Relaxed crystal structures

Nd3CuSiS7 (P63), relaxed in r2SCAN+rVV10:
{"group": "P6_3", "cell": {"a": 10.145, "c": 5.753}, "sites": [["Nd", "6c", 0.1256, 0.3575, 0], ["Cu", "2a", 0, 0, 0.4747], ["Si", "2b", "1/3", "2/3", 0.5858], ["S", "2b", "1/3", "2/3", 0.2212], ["S", "6c", 0.0878, 0.2514, 0.4854], ["S", "6c", 0.1117, 0.5867, 0.727]]}

CsPO2S (P-1), relaxed in r2SCAN+rVV10:
{"group": "P-1", "cell": {"a": 7.629, "b": 7.851, "c": 8.547, "alpha": 83.97, "beta": 65.67, "gamma": 76.23}, "sites": [["Cs", "2i", 0.1464, 0.1676, 0.1302], ["Cs", "2i", 0.3387, 0.6371, 0.3407], ["P", "2i", 0.2134, 0.1972, 0.584], ["P", "2i", 0.4235, 0.9066, 0.732], ["O", "2i", 0.0852, 0.1881, 0.4954], ["O", "2i", 0.2427, 0.0076, 0.6797], ["O", "2i", 0.4371, 0.1999, 0.4462], ["O", "2i", 0.4796, 0.9653, 0.2371], ["S", "2i", 0.1397, 0.3912, 0.7413], ["S", "2i", 0.3224, 0.7363, 0.9122]]}

KBiCu2S3 (P-1), relaxed in r2SCAN+rVV10:
{"group": "P-1", "cell": {"a": 6.419, "b": 9.142, "c": 10.397, "alpha": 89.9, "beta": 90.79, "gamma": 91.01}, "sites": [["K", "2i", 0.1947, 0.4231, 0.1369], ["K", "2i", 0.3025, 0.5688, 0.6285], ["Bi", "2i", 0.031, 0.8144, 0.3532], ["Bi", "2i", 0.4621, 0.9621, 0.8469], ["Cu", "2i", 0.0028, 0.8693, 0.6724], ["Cu", "2i", 0.0789, 0.8363, 0.0403], ["Cu", "2i", 0.4193, 0.1636, 0.5329], ["Cu", "2i", 0.479, 0.2813, 0.8689], ["S", "2i", 0.1316, 0.0666, 0.1382], ["S", "2i", 0.1353, 0.3192, 0.8439], ["S", "2i", 0.1591, 0.3048, 0.445], ["S", "2i", 0.335, 0.9284, 0.6126], ["S", "2i", 0.3439, 0.7097, 0.9426], ["S", "2i", 0.3857, 0.6864, 0.3282]]}

Dy3CuSiS7 (P63), relaxed in r2SCAN+rVV10:
{"group": "P6_3", "cell": {"a": 9.822, "c": 5.664}, "sites": [["Dy", "6c", 0.1296, 0.3576, 0], ["Cu", "2a", 0, 0, 0.4562], ["Si", "2b", "1/3", "2/3", 0.5882], ["S", "2b", "1/3", "2/3", 0.2182], ["S", "6c", 0.0948, 0.2576, 0.4729], ["S", "6c", 0.1057, 0.5824, 0.7368]]}
